Relaxed surfaces of NbAlRh2 (I4/mmm)

Miller indices refer to the conventional cell with roughly a = 4.0 Å, c = 7.3 Å. A slab's termination, or an adsorbate's site, needn't be the most stable one. Unless it was free, the lattice is the bulk crystal's, which may come from another functional.

A (112) slab (4 Al, 4 Nb and 8 Rh atoms), relaxed in RPBE:
16
Lattice="4.6568 0 0 0 5.789 0 0 0 21.5823" pbc="T T F"
Al 0.388 2.894 7.314
Nb 0.41 0 7.499
Rh 2.736 1.478 7.491
Rh 2.736 4.311 7.491
Al 2.829 0 9.583
Rh 0.46 1.455 9.647
Nb 2.776 2.894 9.635
Rh 0.46 4.334 9.647
Nb 1.141 0 11.947
Rh 3.456 1.439 11.935
Rh 3.456 4.35 11.935
Al 1.087 2.894 11.999
Rh 1.18 1.417 14.092
Nb 3.507 2.894 14.084
Rh 1.18 4.372 14.092
Al 3.528 0 14.268

A (112) slab with H added as an adsorbate (8 Al, 1 H, 8 Nb and 16 Rh atoms), relaxed in RPBE with the first 16 atoms held:
33
Lattice="4.6568 5.789 0 -4.6568 5.789 0 0 0 21.5823" pbc="T T F"
Al 0.388 2.894 6.064
Al 0.388 8.683 6.064
Rh -1.92 4.311 6.241
Rh 2.736 4.311 6.241
Nb -4.247 5.789 6.249
Nb 0.41 5.789 6.249
Rh -1.92 7.267 6.241
Rh 2.736 7.267 6.241
Al -1.828 5.789 8.333
Al 2.829 5.789 8.333
Rh 0.46 1.455 8.397
Nb -1.881 2.894 8.385
Rh 0.46 4.334 8.397
Rh 0.46 7.244 8.397
Nb -1.881 8.683 8.385
Rh 0.46 10.123 8.397
Al 1.08 2.894 10.747
Rh -1.2 4.345 10.696
Rh 3.435 4.344 10.689
Nb -3.544 5.778 10.688
Nb 1.112 5.8 10.688
Rh -1.222 7.234 10.689
Rh 3.456 7.233 10.696
Al 1.079 8.683 10.72
Rh -3.394 4.356 12.819
Rh 1.262 7.221 12.819
Nb -1.097 2.894 12.872
Rh 1.225 4.357 12.853
Rh -3.432 7.221 12.853
Nb -1.041 8.683 12.876
Al -1.05 5.791 13.005
Al 3.607 5.787 13.005
H 1.883 2.894 13.923

A (112) slab with H added as an adsorbate (8 Al, 1 H, 8 Nb and 16 Rh atoms), relaxed in RPBE with the first 16 atoms held:
33
Lattice="4.6568 5.789 0 -4.6568 5.789 0 0 0 21.5823" pbc="T T F"
Al 0.388 2.894 6.064
Al 0.388 8.683 6.064
Rh -1.92 4.311 6.241
Rh 2.736 4.311 6.241
Nb -4.247 5.789 6.249
Nb 0.41 5.789 6.249
Rh -1.92 7.267 6.241
Rh 2.736 7.267 6.241
Al -1.828 5.789 8.333
Al 2.829 5.789 8.333
Rh 0.46 1.455 8.397
Nb -1.881 2.894 8.385
Rh 0.46 4.334 8.397
Rh 0.46 7.244 8.397
Nb -1.881 8.683 8.385
Rh 0.46 10.123 8.397
Al 1.073 2.892 10.743
Rh 3.432 4.34 10.692
Rh -1.207 4.351 10.676
Nb -3.555 5.782 10.682
Nb 1.099 5.793 10.685
Rh -1.224 7.239 10.694
Rh 3.448 7.229 10.674
Al 1.076 8.683 10.735
Rh -3.398 4.366 12.823
Rh 1.262 7.21 12.822
Nb -1.09 2.894 12.866
Rh 1.31 4.345 12.851
Rh -3.357 7.23 12.854
Nb -1.02 8.686 12.888
Al -1.05 5.788 12.999
Al 3.605 5.793 13
H 0.652 2.896 13.912
